Relaxed surfaces of La2Pd6B (Fm-3m)

Miller indices refer to the conventional cell with roughly a = 8.6 Å. A slab's termination, or an adsorbate's site, needn't be the most stable one. Unless it was free, the lattice is the bulk crystal's, which may come from another functional.

A (111) slab (3 B, 6 La and 18 Pd atoms), relaxed in r2SCAN:
27
Lattice="6.0562 0 0 -3.0281 5.2448 0 0 0 28.064" pbc="T T F"
La 3.028 1.748 7.614
Pd 0 1.75 7.859
Pd -1.512 4.37 7.859
Pd 1.512 4.37 7.859
B 0 0 9.063
La 0 3.497 10.253
Pd 1.565 0.904 10.351
Pd 4.491 0.904 10.351
Pd 3.028 3.437 10.351
La 0 0 12.786
Pd 3.028 0.033 12.773
Pd 1.542 2.606 12.773
Pd 4.514 2.606 12.773
B 0 3.497 14.032
Pd 0 1.716 15.292
La 3.028 1.748 15.278
Pd -1.542 4.387 15.292
Pd 1.542 4.387 15.292
Pd 1.463 0.845 17.713
Pd 4.593 0.845 17.713
Pd 3.028 3.556 17.713
La 0 3.497 17.811
B 3.028 1.748 19.001
Pd -1.512 2.623 20.205
Pd 1.512 2.623 20.205
Pd 0 5.243 20.205
La 0 0 20.45

A (100) slab (3 B, 6 La and 18 Pd atoms), relaxed in r2SCAN with the first 9 atoms held:
27
Lattice="6.0562 0 0 0 6.0562 0 0 0 26.3995" pbc="T T F"
Pd 1.476 1.476 12.102
Pd 4.58 1.476 12.102
B 3.028 3.028 12.102
Pd 1.476 4.58 12.102
Pd 4.58 4.58 12.102
Pd 0 0 14.19
La 3.028 0 14.244
La 0 3.028 14.244
Pd 3.028 3.028 14.297
B 0 0 7.944
Pd 1.494 1.494 7.904
Pd 4.562 1.494 7.904
Pd 1.494 4.562 7.904
Pd 4.562 4.562 7.904
La 3.028 0 9.9
La 0 3.028 9.9
Pd 3.028 3.028 9.916
Pd 0 0 10.112
B 0 0 16.355
Pd 1.533 1.533 16.383
Pd 4.523 1.533 16.383
Pd 1.533 4.523 16.383
Pd 4.523 4.523 16.383
Pd 3.028 3.028 18.216
Pd 0 0 18.426
La 3.028 0 18.703
La 0 3.028 18.703

A (211) slab (6 B, 12 La and 36 Pd atoms), relaxed in r2SCAN:
54
Lattice="6.0562 0 0 0 14.8346 0 0 0 26.1734" pbc="T T F"
Pd 1.569 13.541 8.228
Pd 4.487 13.541 8.228
La 0 11.044 8.558
La 0 3.515 8.67
Pd 3.028 11.072 8.731
B 0 14.721 8.975
Pd 3.028 3.359 9.054
Pd 1.501 8.652 9.519
Pd 4.555 8.652 9.519
Pd 1.53 1.164 9.674
Pd 4.526 1.164 9.674
La 3.028 6.156 10.012
Pd 0 6.147 10.314
B 3.028 9.879 10.424
Pd 0 13.4 10.711
La 3.028 13.493 10.678
Pd 1.49 3.71 11.291
Pd 4.566 3.71 11.291
Pd 1.483 11.088 11.45
Pd 4.573 11.088 11.45
La 0 8.625 12.089
La 0 1.2 12.247
B 0 4.995 12.152
Pd 3.028 8.636 12.193
Pd 3.028 1.28 12.254
Pd 1.609 6.222 12.898
Pd 4.447 6.222 12.898
Pd 1.419 13.558 13.276
Pd 4.637 13.558 13.276
Pd 0 3.664 13.919
La 3.028 3.745 13.926
Pd 0 11.143 13.98
B 3.028 14.784 14.021
La 3.028 11.155 14.084
Pd 1.545 8.691 14.723
Pd 4.511 8.691 14.723
Pd 1.538 1.235 14.882
Pd 4.518 1.235 14.882
La 0 6.287 15.495
Pd 3.028 6.379 15.462
B 0 9.9 15.75
Pd 3.028 13.632 15.86
La 0 13.623 16.161
Pd 1.498 3.78 16.499
Pd 4.558 3.78 16.499
Pd 1.527 11.127 16.655
Pd 4.529 11.127 16.655
Pd 0 1.586 17.12
B 3.028 5.059 17.198
Pd 0 8.707 17.443
La 3.028 1.43 17.504
La 3.028 8.736 17.615
Pd 1.459 6.238 17.946
Pd 4.598 6.238 17.946

A (221) slab (8 B, 16 La and 48 Pd atoms), relaxed in r2SCAN with the first 32 atoms held:
72
Lattice="6.0562 0 0 0 18.1686 0 0 0 28.5586" pbc="T T F"
B 0 10.094 12.138
Pd 1.476 14.623 12.102
Pd 4.58 14.623 12.102
Pd 1.476 5.564 12.174
Pd 4.58 5.564 12.174
Pd 3.028 17.21 12.834
Pd 0 8.024 12.87
La 3.028 8.075 12.852
La 0 17.159 12.852
Pd 1.552 1.501 13.53
Pd 4.504 1.501 13.53
Pd 1.552 10.611 13.601
Pd 4.504 10.611 13.601
B 3.028 15.14 13.566
La 3.028 4.037 14.279
Pd 0 4.088 14.261
La 0 13.122 14.279
Pd 3.028 13.071 14.297
B 0 2.019 14.993
Pd 1.476 6.548 14.957
Pd 4.58 6.548 14.957
Pd 1.476 15.658 15.029
Pd 4.58 15.658 15.029
La 3.028 0 15.707
La 0 9.084 15.707
Pd 3.028 9.135 15.689
Pd 0 18.118 15.725
B 3.028 7.066 16.42
Pd 1.552 11.595 16.385
Pd 4.504 11.595 16.385
Pd 1.552 2.536 16.456
Pd 4.504 2.536 16.456
Pd 1.466 17.989 8.067
Pd 4.59 17.989 8.067
La 3.028 2.309 8.433
Pd 0 2.324 8.562
Pd 1.49 4.712 9.297
Pd 4.567 4.712 9.297
B 0 0.345 9.438
La 0 7.233 9.758
La 3.028 16.229 9.913
Pd 3.028 7.166 10.011
Pd 0 16.37 10.126
B 3.028 5.154 10.686
Pd 1.523 9.598 10.734
Pd 4.533 9.598 10.734
Pd 1.637 0.619 10.83
Pd 4.42 0.619 10.83
La 3.028 12.077 11.272
La 0 3.106 11.37
Pd 0 12.11 11.442
Pd 3.028 3.069 11.454
Pd 3.028 5.049 17.116
Pd 0 14.09 17.105
La 3.028 14.054 17.188
La 0 5.082 17.287
Pd 1.391 16.541 17.729
Pd 4.665 16.541 17.729
Pd 1.505 7.561 17.824
Pd 4.551 7.561 17.824
B 0 12.006 17.873
Pd 3.028 0.789 18.432
Pd 0 9.993 18.547
La 0 0.93 18.646
La 3.028 9.926 18.8
B 3.028 16.814 19.121
Pd 1.539 12.447 19.262
Pd 4.518 12.447 19.262
Pd 3.028 14.835 19.996
La 0 14.85 20.125
Pd 1.562 17.339 20.491
Pd 4.494 17.339 20.491

A (331) slab (6 B, 12 La and 36 Pd atoms), relaxed in r2SCAN:
54
Lattice="6.0562 0 0 3.0281 13.1992 0 0 0 28.4855" pbc="T T F"
Pd 4.475 13.081 8.134
Pd 7.637 13.081 8.134
La 3.028 2.334 8.831
Pd 6.056 2.235 9.17
B 6.056 0.081 9.624
La 6.056 11.223 9.647
Pd 3.028 11.141 9.841
Pd 1.502 4.58 9.907
Pd 4.552 4.58 9.907
La 6.055 6.955 10.499
Pd 3.027 6.987 10.666
Pd 1.636 0.491 10.995
Pd 4.419 0.491 10.995
B 3.028 4.956 11.344
Pd 4.542 9.382 11.57
Pd 7.57 9.383 11.569
Pd 3.028 2.833 11.977
La 6.056 2.858 11.955
La 3.028 11.819 12.708
Pd 6.056 11.848 12.716
Pd 1.468 5.22 12.861
Pd 4.588 5.221 12.861
B 6.057 9.729 13.113
Pd 6.056 7.612 13.517
La 3.027 7.644 13.558
Pd 1.535 1.024 13.845
Pd 4.52 1.024 13.845
Pd 4.521 10.091 14.641
Pd 7.592 10.091 14.641
La 3.029 3.471 14.927
Pd 6.057 3.503 14.968
B 6.056 1.386 15.372
Pd 1.469 5.895 15.624
Pd 4.588 5.895 15.624
Pd 3.028 12.466 15.769
La 6.056 12.495 15.778
Pd 3.028 8.282 16.508
La 6.056 8.257 16.531
Pd 1.514 1.733 16.916
Pd 4.542 1.732 16.916
B 3.029 6.16 17.141
Pd 4.42 10.624 17.49
Pd 7.693 10.624 17.491
Pd 3.029 4.128 17.82
La 6.057 4.16 17.987
Pd 1.504 6.535 18.579
Pd 4.554 6.535 18.578
Pd 6.056 13.174 18.644
La 3.028 13.091 18.839
B 6.056 11.034 18.862
Pd 6.057 8.88 19.315
La 3.029 8.781 19.655
Pd 4.609 11.233 20.352
Pd 7.504 11.234 20.352

A (211) slab (6 B, 12 La and 36 Pd atoms), relaxed in r2SCAN with the first 27 atoms held:
54
Lattice="6.0562 0 0 0 14.8346 0 0 0 27.0694" pbc="T T F"
Pd 1.552 3.678 11.317
Pd 4.504 3.678 11.317
Pd 1.476 11.157 11.36
Pd 4.58 11.157 11.36
La 0 1.236 12.213
Pd 3.028 1.267 12.169
B 0 4.945 12.213
La 0 8.653 12.213
Pd 3.028 8.623 12.256
Pd 1.552 6.212 13.109
Pd 4.504 6.212 13.109
Pd 1.476 13.567 13.065
Pd 4.58 13.567 13.065
Pd 0 11.157 13.917
B 3.028 0 13.961
Pd 0 3.678 14.005
La 3.028 3.709 13.961
La 3.028 11.126 13.961
Pd 1.552 8.623 14.813
Pd 4.504 8.623 14.813
Pd 1.476 1.267 14.857
Pd 4.58 1.267 14.857
La 0 6.181 15.709
Pd 3.028 6.212 15.665
B 0 9.89 15.709
La 0 13.598 15.709
Pd 3.028 13.567 15.753
Pd 1.485 13.58 8.131
Pd 4.571 13.58 8.131
La 0 11.004 8.559
Pd 3.028 11.11 8.778
B 0 14.818 9.016
Pd 1.484 1.286 9.703
Pd 4.572 1.286 9.703
Pd 1.506 8.613 9.662
Pd 4.55 8.613 9.662
La 3.028 6.053 10.234
Pd 0 6.184 10.507
B 3.028 9.869 10.467
La 3.028 13.627 10.486
Pd 0 13.415 10.609
Pd 1.521 3.675 16.519
Pd 4.535 3.675 16.519
Pd 1.547 11.119 16.533
Pd 4.509 11.119 16.533
Pd 0 1.472 17.23
B 3.028 5.013 17.417
Pd 0 8.663 17.417
La 3.028 1.118 17.627
La 3.028 8.765 17.637
Pd 1.487 6.251 18.254
Pd 4.569 6.251 18.254
La 0 3.763 19.118
Pd 3.028 3.86 19.083

A (511) slab (7 B, 14 La and 42 Pd atoms), relaxed in r2SCAN:
63
Lattice="6.0562 0 0 -3.0281 15.7344 0 0 0 26.457" pbc="T T F"
La 3.028 0.525 7.84
Pd 0 0.431 8.01
Pd -1.477 8.526 8.238
Pd 1.477 8.526 8.238
La 0 3.467 8.419
B 3.028 9.928 8.677
Pd -1.503 11.357 8.817
Pd 1.503 11.357 8.817
Pd 3.028 3.253 8.875
La 3.028 6.238 9.194
Pd -1.474 14.167 9.382
Pd 1.474 14.167 9.382
Pd 0 6.331 9.543
B 3.028 15.548 9.97
Pd 1.48 1.431 10.333
Pd 4.576 1.431 10.333
La 0 9.31 10.523
Pd 3.028 9.138 10.657
Pd 1.524 4.299 11.047
Pd 4.532 4.299 11.047
La 3.028 12.236 11.093
Pd 0 12.29 11.13
B 0 5.708 11.623
La 0 15.15 11.874
Pd 1.537 7.175 12.051
Pd 4.519 7.175 12.051
Pd 3.028 15.197 12.097
Pd 3.028 2.319 12.675
La 0 2.405 12.827
Pd -1.563 10.168 12.913
Pd 1.563 10.168 12.913
B 0 11.655 13.228
Pd -1.563 13.143 13.544
Pd 1.563 13.143 13.544
La 3.028 5.171 13.63
Pd 0 5.257 13.782
Pd 1.491 0.401 14.406
Pd 4.565 0.401 14.406
Pd 3.028 8.114 14.36
La 0 8.16 14.583
B 3.028 1.868 14.834
Pd 0 11.02 15.327
Pd 1.504 3.277 15.41
Pd 4.552 3.277 15.41
La 3.028 11.075 15.364
Pd 3.028 14.172 15.8
La 0 14 15.934
Pd 1.548 6.145 16.124
Pd 4.508 6.145 16.124
B 3.028 7.763 16.487
Pd 3.028 1.244 16.914
Pd -1.474 9.143 17.075
Pd 1.474 9.143 17.075
La 0 1.337 17.263
Pd 0 4.323 17.582
Pd -1.503 11.953 17.64
Pd 1.503 11.953 17.64
B 3.028 13.382 17.78
La 3.028 4.108 18.038
Pd -1.477 14.785 18.219
Pd 1.477 14.785 18.219
Pd 3.028 7.145 18.447
La 0 7.051 18.617

A (311) slab (4 B, 8 La and 24 Pd atoms), relaxed in r2SCAN:
36
Lattice="6.0562 0 0 -3.0281 10.043 0 0 0 24.7106" pbc="T T F"
La 0 3.562 7.813
Pd -1.445 8.729 8.068
Pd 1.445 8.729 8.068
Pd 3.028 3.429 8.259
B 3.028 10.02 8.589
La 3.028 6.34 8.809
Pd 1.515 1.346 9.129
Pd 4.541 1.346 9.129
Pd 0 6.342 9.075
Pd 1.492 4.126 10.412
Pd 4.565 4.126 10.412
Pd 3.028 9.037 10.541
La 0 9.106 10.492
B 0 5.529 11.073
La 0 1.817 11.678
Pd 3.028 1.884 11.68
Pd -1.593 6.845 11.68
Pd 1.593 6.845 11.68
Pd 0 4.507 13.03
La 3.028 4.574 13.032
Pd -1.593 9.589 13.031
Pd 1.593 9.589 13.031
B 3.028 0.862 13.637
La 0 7.328 14.218
Pd 3.028 7.397 14.17
Pd 1.537 2.265 14.299
Pd 4.52 2.265 14.299
Pd 3.028 0.049 15.635
Pd -1.513 5.045 15.581
Pd 1.513 5.045 15.581
La 0 0.051 15.902
B 3.028 6.414 16.122
Pd 0 2.962 16.452
Pd -1.445 7.705 16.643
Pd 1.445 7.705 16.643
La 3.028 2.829 16.898

A (310) slab (8 B, 16 La and 48 Pd atoms), relaxed in r2SCAN:
72
Lattice="8.5647 0 0 0 13.542 0 0 0 26.5075" pbc="T T F"
Pd 0 6.28 8.144
Pd 0 12.903 8.418
La 2.07 1.354 8.508
La 6.495 1.354 8.508
Pd 2.098 8.301 8.72
Pd 6.467 8.301 8.72
B 0 8.328 8.772
Pd 4.282 10.1 9.211
Pd 0 3.374 9.282
Pd 0 10.314 9.262
Pd 4.282 3.095 9.452
La 2.281 5.36 9.565
La 6.284 5.36 9.565
B 4.282 12.049 9.885
Pd 2.191 12.171 9.9
Pd 6.373 12.171 9.9
Pd 4.282 7.439 10.472
Pd 4.282 0.557 10.552
Pd 0 0.726 10.705
Pd 0 7.395 10.696
Pd 2.166 2.682 11.219
Pd 6.399 2.682 11.219
La 2.156 9.518 11.24
La 6.409 9.518 11.24
B 0 2.774 11.341
Pd 4.282 4.741 11.807
Pd 0 4.848 11.828
Pd 0 11.562 11.923
Pd 4.282 11.5 12.074
Pd 2.124 6.749 12.48
Pd 6.441 6.749 12.48
B 4.282 6.782 12.545
La 2.17 13.519 12.637
La 6.394 13.519 12.637
Pd 4.282 2.103 13.128
Pd 0 8.761 13.226
Pd 4.282 8.844 13.281
Pd 0 1.96 13.38
La 2.112 4.086 13.871
La 6.453 4.086 13.871
B 0 10.823 13.963
Pd 2.158 10.856 14.027
Pd 6.407 10.856 14.027
Pd 0 6.104 14.434
Pd 4.282 6.043 14.585
Pd 4.282 12.757 14.68
Pd 0 12.864 14.701
B 4.282 1.289 15.167
Pd 2.117 1.381 15.288
Pd 6.448 1.381 15.288
La 2.126 8.087 15.268
La 6.439 8.087 15.268
Pd 4.282 3.337 15.803
Pd 4.282 10.209 15.812
Pd 0 3.506 15.956
Pd 0 10.166 16.036
Pd 2.091 5.434 16.608
Pd 6.474 5.434 16.608
B 0 5.556 16.622
La 2.002 12.245 16.943
La 6.563 12.245 16.943
Pd 0 0.968 17.056
Pd 4.282 0.689 17.226
Pd 4.282 7.29 17.245
Pd 0 7.504 17.296
B 4.282 9.276 17.736
Pd 2.185 9.303 17.787
Pd 6.38 9.303 17.787
La 2.212 2.708 17.999
La 6.352 2.708 17.999
Pd 4.282 4.702 18.089
Pd 4.282 11.325 18.363
